Relaxed structures from a DFT study of MoOCl4 adsorbed on Mo(110) precovered with 10.7 Si per nm²

They can include metastable forms and reference structures, such as a clean host or a free molecule. Learned potentials proposed many of the starting structures, and made any amorphous part.

A slab (Cl4Mo65OSi12, net moment 0.5 μB), relaxed in rev-vdW-DF2 with the first 32 atoms held:
82
Lattice="10.9074 0 0 -3.6358 10.2836 0 0 0 27.5" pbc="T T F"
Mo 0 0 6
Mo 2.727 0 6
Mo 5.454 0 6
Mo 8.181 0 6
Mo -0.909 2.571 6
Mo 1.818 2.571 6
Mo 4.545 2.571 6
Mo 7.272 2.571 6
Mo -1.818 5.142 6
Mo 0.909 5.142 6
Mo 3.636 5.142 6
Mo 6.363 5.142 6
Mo -2.727 7.713 6
Mo 0 7.713 6
Mo 2.727 7.713 6
Mo 5.454 7.713 6
Mo 0.909 1.285 8.226
Mo 3.636 1.285 8.226
Mo 6.363 1.285 8.226
Mo 9.089 1.285 8.226
Mo 0 3.856 8.226
Mo 2.727 3.856 8.226
Mo 5.454 3.856 8.226
Mo 8.181 3.856 8.226
Mo -0.909 6.427 8.226
Mo 1.818 6.427 8.226
Mo 4.545 6.427 8.226
Mo 7.272 6.427 8.226
Mo -1.818 8.998 8.226
Mo 0.909 8.998 8.226
Mo 3.636 8.998 8.226
Mo 6.363 8.998 8.226
Mo 2.718 0.012 10.419
Mo 4.525 2.579 10.435
Mo 7.268 2.572 10.446
Mo 6.369 5.133 10.436
Mo -2.713 7.706 10.437
Mo 0.007 7.717 10.44
Mo 2.734 7.71 10.406
Mo 4.56 10.279 10.421
Mo -0.001 0 10.49
Mo 5.455 0.011 10.47
Mo 1.788 2.574 10.471
Mo 9.988 2.571 10.457
Mo -1.812 5.135 10.509
Mo 0.908 5.149 10.467
Mo 3.632 5.144 10.492
Mo 5.473 7.691 10.455
Mo 3.677 8.96 12.531
Mo 3.59 1.305 12.608
Mo 9.04 1.281 12.612
Mo 5.474 3.817 12.607
Mo -1.772 8.988 12.603
Mo 0.913 1.284 12.748
Mo 6.346 1.266 12.729
Mo 0.015 3.795 12.723
Mo 2.712 3.837 12.742
Mo 8.134 3.806 12.737
Mo 4.553 6.442 12.704
Mo 7.243 6.447 12.676
Mo -0.864 6.463 12.734
Mo 1.827 6.527 12.653
Mo 0.912 9.029 12.666
Mo 6.353 9.004 12.739
Si 1.065 5.179 14.541
Si 6.335 5.163 14.535
Si -2.707 7.784 14.521
Si 4.527 2.537 14.615
Si -1.528 5.056 14.639
Si 2.573 8.015 14.642
Si -0.961 10.25 14.612
Si 4.376 10.166 14.576
Si 9.726 2.593 14.671
Si 3.894 4.88 14.726
Si 5.111 0.108 14.835
Si 10.426 0.215 14.801
O 6.761 4.812 16.124
Mo 8.256 3.716 16.415
Cl 1.25 5.252 16.613
Cl -2.67 7.785 16.599
Cl 7.74 1.596 17.12
Cl -1.502 4.427 18.212

A slab (Cl4Mo65OSi12, net moment 1.8 μB), relaxed in rev-vdW-DF2 with the first 32 atoms held:
82
Lattice="10.9074 0 0 -3.6358 10.2836 0 0 0 27.5" pbc="T T F"
Mo 0 0 6
Mo 2.727 0 6
Mo 5.454 0 6
Mo 8.181 0 6
Mo -0.909 2.571 6
Mo 1.818 2.571 6
Mo 4.545 2.571 6
Mo 7.272 2.571 6
Mo -1.818 5.142 6
Mo 0.909 5.142 6
Mo 3.636 5.142 6
Mo 6.363 5.142 6
Mo -2.727 7.713 6
Mo 0 7.713 6
Mo 2.727 7.713 6
Mo 5.454 7.713 6
Mo 0.909 1.285 8.226
Mo 3.636 1.285 8.226
Mo 6.363 1.285 8.226
Mo 9.089 1.285 8.226
Mo 0 3.856 8.226
Mo 2.727 3.856 8.226
Mo 5.454 3.856 8.226
Mo 8.181 3.856 8.226
Mo -0.909 6.427 8.226
Mo 1.818 6.427 8.226
Mo 4.545 6.427 8.226
Mo 7.272 6.427 8.226
Mo -1.818 8.998 8.226
Mo 0.909 8.998 8.226
Mo 3.636 8.998 8.226
Mo 6.363 8.998 8.226
Mo 8.18 0.009 10.437
Mo 4.536 2.571 10.437
Mo 9.991 2.57 10.437
Mo 0.912 5.138 10.437
Mo 6.36 5.15 10.438
Mo -2.723 7.704 10.419
Mo 0.01 7.702 10.447
Mo 2.73 7.713 10.439
Mo -0.898 10.282 10.42
Mo 5.461 0.001 10.491
Mo 10.904 0.003 10.487
Mo 1.812 2.572 10.454
Mo 7.268 2.573 10.469
Mo 3.639 5.142 10.492
Mo 9.09 5.136 10.491
Mo 5.449 7.719 10.455
Mo -1.763 8.957 12.544
Mo 3.578 1.29 12.611
Mo 9.049 1.319 12.63
Mo 0.041 3.821 12.617
Mo 5.492 3.829 12.617
Mo 1.787 6.452 12.642
Mo 7.245 6.481 12.606
Mo 3.691 8.973 12.616
Mo 0.897 1.271 12.723
Mo 6.365 1.3 12.736
Mo 2.727 3.83 12.736
Mo 8.166 3.85 12.736
Mo -0.917 6.419 12.739
Mo 4.563 6.438 12.742
Mo 0.907 9.014 12.746
Mo 6.372 9.017 12.728
Si 0.89 5.119 14.503
Si 2.643 7.8 14.495
Si 8.018 0.025 14.625
Si 4.511 2.565 14.584
Si 9.938 2.717 14.629
Si 6.348 5.182 14.584
Si -2.778 7.958 14.617
Si -1.17 10.257 14.62
Si 10.442 0.333 14.843
Si 3.961 4.898 14.805
Si 8.686 5.548 14.833
Si 4.923 0.231 14.852
O 0.921 5.183 16.15
Cl 2.762 7.663 16.632
Cl -0.441 8.238 17.553
Mo 0.627 6.251 17.672
Cl -1.127 5.056 18.48
Cl 2.044 6.005 19.406

A slab (Cl4Mo65OSi12, net moment 1.4 μB), relaxed in rev-vdW-DF2 with the first 32 atoms held:
82
Lattice="10.9074 0 0 -3.6358 10.2836 0 0 0 27.5" pbc="T T F"
Mo 0 0 6
Mo 2.727 0 6
Mo 5.454 0 6
Mo 8.181 0 6
Mo -0.909 2.571 6
Mo 1.818 2.571 6
Mo 4.545 2.571 6
Mo 7.272 2.571 6
Mo -1.818 5.142 6
Mo 0.909 5.142 6
Mo 3.636 5.142 6
Mo 6.363 5.142 6
Mo -2.727 7.713 6
Mo 0 7.713 6
Mo 2.727 7.713 6
Mo 5.454 7.713 6
Mo 0.909 1.285 8.226
Mo 3.636 1.285 8.226
Mo 6.363 1.285 8.226
Mo 9.089 1.285 8.226
Mo 0 3.856 8.226
Mo 2.727 3.856 8.226
Mo 5.454 3.856 8.226
Mo 8.181 3.856 8.226
Mo -0.909 6.427 8.226
Mo 1.818 6.427 8.226
Mo 4.545 6.427 8.226
Mo 7.272 6.427 8.226
Mo -1.818 8.998 8.226
Mo 0.909 8.998 8.226
Mo 3.636 8.998 8.226
Mo 6.363 8.998 8.226
Mo 2.731 0.003 10.422
Mo 8.172 0.012 10.442
Mo 9.985 2.57 10.439
Mo 0.923 5.143 10.431
Mo 6.374 5.147 10.449
Mo 0.007 7.704 10.416
Mo 2.726 7.703 10.428
Mo 8.179 7.705 10.421
Mo 5.46 0.004 10.486
Mo 10.904 0.003 10.489
Mo 1.817 2.565 10.456
Mo 4.542 2.559 10.456
Mo 7.259 2.582 10.478
Mo -1.814 5.135 10.49
Mo 3.656 5.13 10.488
Mo 5.455 7.719 10.453
Mo 3.577 1.284 12.645
Mo 9.052 1.317 12.625
Mo 0.061 3.812 12.574
Mo 1.792 6.448 12.621
Mo 7.254 6.487 12.632
Mo -1.782 8.971 12.565
Mo 3.69 8.963 12.583
Mo 0.901 1.27 12.734
Mo 5.498 3.831 12.655
Mo 2.716 3.854 12.75
Mo -0.892 6.446 12.688
Mo 4.55 6.446 12.713
Mo 0.882 8.971 12.661
Mo 6.369 9.009 12.73
Mo 6.353 1.265 12.805
Mo 8.2 3.865 12.795
Si 4.449 2.651 14.518
Si 6.308 5.184 14.516
Si -0.889 2.709 14.613
Si 0.644 5.138 14.634
Si 2.566 7.958 14.608
Si -1.011 10.166 14.646
Si 4.427 10.233 14.611
Si -2.71 7.876 14.652
Si 3.087 5.532 14.807
Si 8.9 5.518 14.802
Si 1.456 10.273 14.794
Si 10.453 0.321 14.854
O 5.886 5.312 16.102
Cl 4.338 2.773 16.652
Mo 4.389 5.475 17.249
Cl 4.519 7.714 17.585
Cl 2.228 5.126 17.918
Cl 5.415 4.782 19.177

A slab (Cl4Mo65OSi12, net moment 1.3 μB), relaxed in rev-vdW-DF2 with the first 32 atoms held:
82
Lattice="10.9074 0 0 -3.6358 10.2836 0 0 0 27.5" pbc="T T F"
Mo 0 0 6
Mo 2.727 0 6
Mo 5.454 0 6
Mo 8.181 0 6
Mo -0.909 2.571 6
Mo 1.818 2.571 6
Mo 4.545 2.571 6
Mo 7.272 2.571 6
Mo -1.818 5.142 6
Mo 0.909 5.142 6
Mo 3.636 5.142 6
Mo 6.363 5.142 6
Mo -2.727 7.713 6
Mo 0 7.713 6
Mo 2.727 7.713 6
Mo 5.454 7.713 6
Mo 0.909 1.285 8.226
Mo 3.636 1.285 8.226
Mo 6.363 1.285 8.226
Mo 9.089 1.285 8.226
Mo 0 3.856 8.226
Mo 2.727 3.856 8.226
Mo 5.454 3.856 8.226
Mo 8.181 3.856 8.226
Mo -0.909 6.427 8.226
Mo 1.818 6.427 8.226
Mo 4.545 6.427 8.226
Mo 7.272 6.427 8.226
Mo -1.818 8.998 8.226
Mo 0.909 8.998 8.226
Mo 3.636 8.998 8.226
Mo 6.363 8.998 8.226
Mo 8.179 0.006 10.438
Mo -0.902 2.558 10.423
Mo 4.547 2.568 10.437
Mo 7.276 2.581 10.44
Mo 0.921 5.14 10.423
Mo 6.361 5.153 10.433
Mo 2.716 7.715 10.443
Mo 8.171 7.708 10.436
Mo -0.903 10.282 10.444
Mo 5.457 0 10.486
Mo 1.833 2.558 10.453
Mo 3.64 5.147 10.487
Mo 9.087 5.144 10.488
Mo -0.008 7.708 10.452
Mo 5.442 7.721 10.472
Mo -3.633 10.276 10.491
Mo 0.059 3.812 12.542
Mo 9.074 1.339 12.611
Mo 5.509 3.841 12.587
Mo 1.759 6.427 12.616
Mo 7.222 6.456 12.627
Mo -1.789 8.952 12.608
Mo 3.67 8.979 12.628
Mo 3.624 1.304 12.676
Mo 6.393 1.315 12.707
Mo 2.725 3.866 12.745
Mo 8.193 3.873 12.726
Mo -0.925 6.405 12.73
Mo 4.539 6.449 12.739
Mo 0.895 8.969 12.742
Mo 6.347 8.994 12.734
Mo 0.911 1.274 12.757
Si 4.46 2.752 14.509
Si -0.99 10.256 14.509
Si 8.132 0.048 14.585
Si -0.978 2.847 14.631
Si 0.636 5.102 14.628
Si 6.172 5.152 14.625
Si 2.628 7.75 14.599
Si 8.087 7.864 14.623
Si 1.974 10.201 14.727
Si 8.593 5.477 14.842
Si 10.469 0.438 14.853
Si 3.094 5.396 14.857
O 4.627 2.4 16.105
Cl -0.865 10.256 16.634
Mo 5.362 1.019 17.202
Cl 7.394 1.959 17.529
Cl 2.184 9.132 17.785
Cl 4.313 1.644 19.135

A slab (Cl4Mo65OSi12, net moment 1.3 μB), relaxed in rev-vdW-DF2 with the first 32 atoms held:
82
Lattice="10.9074 0 0 -3.6358 10.2836 0 0 0 27.5" pbc="T T F"
Mo 0 0 6
Mo 2.727 0 6
Mo 5.454 0 6
Mo 8.181 0 6
Mo -0.909 2.571 6
Mo 1.818 2.571 6
Mo 4.545 2.571 6
Mo 7.272 2.571 6
Mo -1.818 5.142 6
Mo 0.909 5.142 6
Mo 3.636 5.142 6
Mo 6.363 5.142 6
Mo -2.727 7.713 6
Mo 0 7.713 6
Mo 2.727 7.713 6
Mo 5.454 7.713 6
Mo 0.909 1.285 8.226
Mo 3.636 1.285 8.226
Mo 6.363 1.285 8.226
Mo 9.089 1.285 8.226
Mo 0 3.856 8.226
Mo 2.727 3.856 8.226
Mo 5.454 3.856 8.226
Mo 8.181 3.856 8.226
Mo -0.909 6.427 8.226
Mo 1.818 6.427 8.226
Mo 4.545 6.427 8.226
Mo 7.272 6.427 8.226
Mo -1.818 8.998 8.226
Mo 0.909 8.998 8.226
Mo 3.636 8.998 8.226
Mo 6.363 8.998 8.226
Mo 8.178 0.006 10.437
Mo 4.528 2.567 10.435
Mo 9.989 2.562 10.436
Mo 6.366 5.154 10.427
Mo -2.717 7.706 10.423
Mo 2.731 7.706 10.444
Mo 5.455 7.72 10.442
Mo -0.901 10.282 10.421
Mo -0.001 0.002 10.486
Mo 5.458 0 10.487
Mo 1.811 2.572 10.451
Mo 7.267 2.574 10.462
Mo -1.813 5.134 10.486
Mo 0.917 5.141 10.458
Mo 3.64 5.14 10.498
Mo 0.015 7.704 10.456
Mo -1.756 8.96 12.543
Mo 3.579 1.306 12.605
Mo 9.043 1.31 12.617
Mo 0.029 3.806 12.601
Mo 5.519 3.806 12.563
Mo 7.247 6.483 12.591
Mo 3.671 8.967 12.598
Mo 0.895 1.267 12.733
Mo 6.364 1.293 12.742
Mo 8.168 3.852 12.737
Mo 4.558 6.439 12.742
Mo 1.799 6.465 12.686
Mo 0.916 9 12.738
Mo 6.363 9.015 12.727
Mo 2.725 3.857 12.787
Mo -0.91 6.42 12.757
Si 0.738 5.158 14.507
Si 6.28 5.188 14.548
Si 4.455 2.644 14.591
Si 9.914 2.707 14.61
Si 2.664 7.873 14.638
Si -2.804 7.987 14.615
Si 4.389 10.248 14.611
Si -1.148 10.253 14.614
Si 3.812 5.065 14.738
Si 4.942 0.264 14.829
Si 10.424 0.33 14.846
Si 8.609 5.603 14.83
O 3.542 5.508 16.323
Cl 0.665 5.158 16.635
Mo 2.74 6.992 17.158
Cl 0.947 8.416 17.357
Cl 4.523 8.348 17.494
Cl 2.616 6.174 19.322

A slab (Cl4Mo65OSi12, net moment 1.8 μB), relaxed in rev-vdW-DF2 with the first 32 atoms held:
82
Lattice="10.9074 0 0 -3.6358 10.2836 0 0 0 27.5" pbc="T T F"
Mo 0 0 6
Mo 2.727 0 6
Mo 5.454 0 6
Mo 8.181 0 6
Mo -0.909 2.571 6
Mo 1.818 2.571 6
Mo 4.545 2.571 6
Mo 7.272 2.571 6
Mo -1.818 5.142 6
Mo 0.909 5.142 6
Mo 3.636 5.142 6
Mo 6.363 5.142 6
Mo -2.727 7.713 6
Mo 0 7.713 6
Mo 2.727 7.713 6
Mo 5.454 7.713 6
Mo 0.909 1.285 8.226
Mo 3.636 1.285 8.226
Mo 6.363 1.285 8.226
Mo 9.089 1.285 8.226
Mo 0 3.856 8.226
Mo 2.727 3.856 8.226
Mo 5.454 3.856 8.226
Mo 8.181 3.856 8.226
Mo -0.909 6.427 8.226
Mo 1.818 6.427 8.226
Mo 4.545 6.427 8.226
Mo 7.272 6.427 8.226
Mo -1.818 8.998 8.226
Mo 0.909 8.998 8.226
Mo 3.636 8.998 8.226
Mo 6.363 8.998 8.226
Mo 8.182 0.016 10.427
Mo -0.901 2.559 10.421
Mo 1.833 2.55 10.44
Mo 4.549 2.566 10.435
Mo 7.278 2.589 10.434
Mo 0.918 5.141 10.419
Mo 6.355 5.153 10.441
Mo -0.006 7.706 10.45
Mo 8.171 7.705 10.436
Mo 9.086 5.148 10.487
Mo 3.64 5.151 10.484
Mo 2.71 7.711 10.458
Mo 5.441 7.72 10.475
Mo -3.628 10.274 10.491
Mo -0.89 10.274 10.453
Mo 1.826 10.28 10.494
Mo 0.045 3.82 12.544
Mo 9.072 1.327 12.609
Mo 5.5 3.834 12.605
Mo 7.227 6.459 12.633
Mo -1.782 8.945 12.604
Mo 3.709 8.973 12.618
Mo 3.624 1.329 12.689
Mo 6.412 1.328 12.683
Mo 2.677 3.841 12.665
Mo 8.195 3.872 12.73
Mo -0.924 6.411 12.716
Mo 1.746 6.423 12.652
Mo 6.362 8.992 12.725
Mo 0.902 1.276 12.755
Mo 4.54 6.435 12.771
Mo 0.921 9.007 12.811
Si 2.654 7.831 14.537
Si -1.03 10.26 14.507
Si 8.052 0.067 14.59
Si -0.975 2.829 14.627
Si 4.267 2.875 14.568
Si 6.251 5.088 14.626
Si 8.082 7.87 14.628
Si 5.38 0.205 14.688
Si 0.618 5.092 14.662
Si 3.099 5.27 14.715
Si 10.424 0.421 14.834
Si 8.644 5.487 14.852
O 4.245 2.743 16.228
Cl 2.722 0.06 16.639
Cl 2.697 7.825 16.628
Mo 5.247 1.262 16.904
Cl 7.262 2.275 17.132
Cl 5.096 0.048 18.823

A slab (Mo64Si12), relaxed in rev-vdW-DF2 with the first 32 atoms held:
76
Lattice="10.9074 0 0 -3.6358 10.2836 0 0 0 27.5" pbc="T T F"
Mo 0 0 6
Mo 2.727 0 6
Mo 5.454 0 6
Mo 8.181 0 6
Mo -0.909 2.571 6
Mo 1.818 2.571 6
Mo 4.545 2.571 6
Mo 7.272 2.571 6
Mo -1.818 5.142 6
Mo 0.909 5.142 6
Mo 3.636 5.142 6
Mo 6.363 5.142 6
Mo -2.727 7.713 6
Mo 0 7.713 6
Mo 2.727 7.713 6
Mo 5.454 7.713 6
Mo 0.909 1.285 8.226
Mo 3.636 1.285 8.226
Mo 6.363 1.285 8.226
Mo 9.089 1.285 8.226
Mo 0 3.856 8.226
Mo 2.727 3.856 8.226
Mo 5.454 3.856 8.226
Mo 8.181 3.856 8.226
Mo -0.909 6.427 8.226
Mo 1.818 6.427 8.226
Mo 4.545 6.427 8.226
Mo 7.272 6.427 8.226
Mo -1.818 8.998 8.226
Mo 0.909 8.998 8.226
Mo 3.636 8.998 8.226
Mo 6.363 8.998 8.226
Mo 2.732 0.005 10.437
Mo 8.186 0.006 10.438
Mo 4.541 2.564 10.437
Mo 9.994 2.564 10.435
Mo 0.914 5.148 10.435
Mo 6.367 5.148 10.437
Mo 2.723 7.706 10.438
Mo 8.176 7.706 10.437
Mo 1.817 2.572 10.452
Mo 7.27 2.573 10.453
Mo -1.813 5.138 10.487
Mo 3.641 5.138 10.487
Mo -0.002 7.714 10.453
Mo 5.451 7.714 10.454
Mo -3.63 10.28 10.488
Mo 1.825 10.279 10.489
Mo 3.595 1.314 12.616
Mo 9.051 1.317 12.615
Mo 0.057 3.816 12.568
Mo 5.509 3.817 12.574
Mo 1.776 6.453 12.615
Mo 7.23 6.456 12.615
Mo -1.763 8.959 12.575
Mo 3.694 8.957 12.579
Mo 0.907 1.28 12.743
Mo 6.359 1.28 12.745
Mo 2.731 3.86 12.743
Mo 8.185 3.862 12.745
Mo -0.913 6.421 12.745
Mo 4.541 6.421 12.746
Mo 0.913 9.003 12.745
Mo 6.367 9.003 12.746
Si 2.52 0.001 14.608
Si 7.975 0.007 14.607
Si -0.976 2.774 14.607
Si 4.473 2.767 14.608
Si 0.696 5.137 14.606
Si 6.156 5.141 14.607
Si 2.65 7.904 14.607
Si 8.11 7.907 14.608
Si 4.927 0.373 14.842
Si 10.381 0.378 14.845
Si 3.102 5.513 14.845
Si 8.562 5.514 14.842
